Relaxed structures: R-3m KPrS2(0001) on P63/mmc MoS2(0001)

4 cells of KPrS2(0001) on 7 of MoS2(0001), with [11-20] along [5-4-10]; the film is strained by −0.2% and −0.2% in the plane and +0.2% along its normal. The learned potential PET-MAD placed the film on the substrate, for up to three pairs of terminations. DFT then relaxed up to 6 Å on each side of the interface, with the rest of the substrate held and the rest of the film rigid, and the same atoms of each slab alone.

The interface (12 K, 28 Mo, 12 Pr and 80 S atoms), relaxed in r2SCAN+rVV10:
132
Lattice="-1.5874 8.2483 0 -6.3495 -5.4989 0 0 0 60.48" pbc="T T F"
S -6.351 -1.832 7.326
S -3.176 -1.832 7.326
S -4.763 0.918 7.326
S -1.589 0.918 7.326
S -6.351 3.667 7.326
S -3.176 3.667 7.326
S -1.589 6.417 7.326
Mo -6.352 -3.666 8.882
Mo -4.764 -0.916 8.882
Mo -1.59 -0.916 8.882
Mo -6.352 1.833 8.882
Mo -3.177 1.833 8.882
Mo -4.764 4.583 8.882
Mo -1.59 4.583 8.882
S -6.352 -1.831 10.437
S -3.177 -1.831 10.437
S -4.764 0.918 10.437
S -1.589 0.918 10.437
S -6.352 3.668 10.437
S -3.177 3.668 10.437
S -1.589 6.417 10.437
S -6.349 -3.666 13.487
S -4.762 -0.916 13.487
S -1.587 -0.916 13.487
S -6.349 1.833 13.487
S -3.175 1.833 13.487
S -4.762 4.582 13.487
S -1.587 4.582 13.487
Mo -6.349 -1.833 15.043
Mo -3.175 -1.833 15.043
Mo -4.762 0.916 15.043
Mo -1.587 0.916 15.043
Mo -6.349 3.666 15.043
Mo -3.175 3.666 15.043
Mo -1.587 6.415 15.043
S -6.349 -3.666 16.599
S -4.762 -0.916 16.599
S -1.587 -0.916 16.599
S -6.349 1.833 16.599
S -3.175 1.833 16.599
S -4.762 4.582 16.599
S -1.587 4.582 16.599
S -6.349 -1.833 19.688
S -3.175 -1.833 19.688
S -4.762 0.916 19.688
S -1.587 0.916 19.688
S -6.349 3.666 19.688
S -3.175 3.666 19.688
S -1.587 6.415 19.688
Mo -6.349 -3.666 21.244
Mo -4.762 -0.916 21.244
Mo -1.587 -0.916 21.244
Mo -6.349 1.833 21.244
Mo -3.175 1.833 21.244
Mo -4.762 4.582 21.244
Mo -1.587 4.582 21.244
S -6.349 -1.833 22.8
S -3.175 -1.833 22.8
S -4.762 0.916 22.8
S -1.587 0.916 22.8
S -6.349 3.666 22.8
S -3.175 3.666 22.8
S -1.587 6.415 22.8
S -6.357 -3.676 25.863
S -4.769 -0.926 25.867
S -1.595 -0.923 25.867
S -6.354 1.829 25.865
S -3.181 1.825 25.863
S -4.772 4.576 25.866
S -1.598 4.57 25.863
Mo -6.359 -1.849 27.417
Mo -3.181 -1.844 27.421
Mo -4.766 0.911 27.418
Mo -1.593 0.913 27.421
Mo -6.36 3.663 27.423
Mo -3.19 3.654 27.42
Mo -1.591 6.405 27.414
S -6.359 -3.672 28.98
S -4.779 -0.922 28.967
S -1.584 -0.923 28.966
S -6.353 1.829 28.968
S -3.183 1.824 28.978
S -4.771 4.574 28.98
S -1.602 4.564 28.959
K -3.157 -1.188 31.836
K -7.101 0.252 31.841
S -3.929 -3.4 33.723
S -4.734 0.671 33.669
S -1.542 3.488 33.71
S -2.361 7.546 33.669
Pr -2.339 1.186 35.172
Pr -6.31 2.555 35.183
Pr -5.528 -1.604 35.261
Pr -3.147 5.269 35.26
S -6.326 -3.904 36.779
S -3.132 -1.102 36.798
S -7.103 0.268 36.801
S -3.943 2.969 36.779
K -4.73 0.704 38.878
K -1.555 3.454 38.878
K -5.523 4.828 38.878
K -2.349 7.578 38.878
S -5.523 -1.587 40.984
S -2.349 1.162 40.984
S -6.317 2.537 40.984
S -3.142 5.286 40.984
Pr -6.317 -3.878 42.534
Pr -3.142 -1.129 42.534
Pr -7.111 0.246 42.534
Pr -3.936 2.995 42.534
S -4.73 0.704 44.084
S -1.555 3.454 44.084
S -5.523 4.828 44.084
S -2.349 7.578 44.084
K -5.523 -1.587 46.19
K -2.349 1.162 46.19
K -6.317 2.537 46.19
K -3.142 5.286 46.19
S -6.308 -3.851 48.26
S -3.153 -1.155 48.258
S -7.122 0.22 48.258
S -3.927 3.022 48.26
Pr -0.754 -0.653 49.794
Pr -4.722 0.722 49.794
Pr -1.559 3.436 49.879
Pr -5.527 4.81 49.879
S -5.511 -1.555 51.442
S -2.356 1.143 51.377
S -6.325 2.517 51.377
S -3.13 5.318 51.442
K -3.13 -1.101 53.206
K -7.098 0.273 53.206

The strained slab of R-3m KPrS2(0001) alone (12 K, 12 Pr and 24 S atoms), relaxed in r2SCAN+rVV10:
48
Lattice="-1.5874 8.2483 0 -6.3495 -5.4989 0 0 0 34.56" pbc="T T F"
K -3.171 -1.179 6.641
K -7.138 0.2 6.641
S -4.755 0.666 8.382
S -2.374 7.54 8.382
S -3.943 -3.404 8.451
S -1.561 3.471 8.45
Pr -2.355 1.178 9.925
Pr -6.324 2.552 9.926
Pr -5.545 -1.614 10.012
Pr -3.164 5.259 10.012
S -6.342 -3.914 11.512
S -3.147 -1.106 11.528
S -7.116 0.268 11.528
S -3.961 2.96 11.512
K -4.747 0.697 13.621
K -1.572 3.446 13.621
K -5.541 4.821 13.621
K -2.366 7.571 13.621
S -5.541 -1.594 15.727
S -2.366 1.155 15.727
S -6.335 2.53 15.727
S -3.16 5.279 15.727
Pr -6.334 -3.885 17.277
Pr -3.16 -1.136 17.277
Pr -7.128 0.239 17.277
Pr -3.953 2.988 17.277
S -4.747 0.697 18.827
S -1.572 3.446 18.827
S -5.541 4.821 18.827
S -2.366 7.571 18.827
K -5.541 -1.594 20.933
K -2.366 1.155 20.933
K -6.335 2.53 20.933
K -3.16 5.279 20.933
S -6.325 -3.858 23.003
S -3.171 -1.162 23.001
S -7.139 0.213 23.001
S -3.944 3.015 23.003
Pr -0.771 -0.66 24.537
Pr -4.74 0.715 24.537
Pr -1.576 3.428 24.622
Pr -5.545 4.803 24.622
S -2.374 1.136 26.12
S -6.342 2.51 26.12
S -5.529 -1.563 26.184
S -3.148 5.311 26.184
K -3.147 -1.108 27.949
K -7.115 0.266 27.949
